Relaxed surfaces of PtZn3 (Pm-3m)

Miller indices refer to the conventional cell with roughly a = 3.9 Å. A slab's termination, or an adsorbate's site, needn't be the most stable one. Unless it was free, the lattice is the bulk crystal's, which may come from another functional.

A (111) slab (4 Pt and 12 Zn atoms), relaxed in RPBE:
16
Lattice="5.5297 0 0 2.7648 4.7888 0 0 0 20.9924" pbc="T T F"
Zn 1.411 0.814 6.921
Zn 4.119 0.814 6.921
Zn 2.765 3.16 6.921
Pt 5.53 3.193 7.171
Zn 5.53 1.61 9.295
Zn 4.159 3.984 9.295
Zn 6.9 3.984 9.295
Pt 2.765 1.596 9.568
Pt 0 0 11.425
Zn 4.159 2.401 11.697
Zn 6.9 2.401 11.697
Zn 5.53 4.775 11.697
Pt 5.53 3.193 13.822
Zn 1.354 0.782 14.071
Zn 4.176 0.782 14.071
Zn 2.765 3.225 14.071

A (111) slab with H added as an adsorbate (1 H, 4 Pt and 12 Zn atoms), relaxed in RPBE with the first 8 atoms held:
17
Lattice="5.5297 0 0 2.7648 4.7888 0 0 0 20.9924" pbc="T T F"
Zn 1.411 0.814 5.671
Zn 4.119 0.814 5.671
Zn 2.765 3.16 5.671
Pt 5.53 3.193 5.921
Zn 5.53 1.61 8.045
Zn 4.159 3.984 8.045
Zn 6.9 3.984 8.045
Pt 2.765 1.596 8.318
Pt 5.525 0.003 10.185
Zn 4.176 2.417 10.439
Zn 6.871 2.418 10.437
Zn 5.524 4.753 10.439
Zn 1.348 0.792 12.734
Zn 4.158 0.792 12.74
Zn 2.753 3.225 12.734
Pt 5.518 3.199 12.707
H 5.509 3.205 14.301
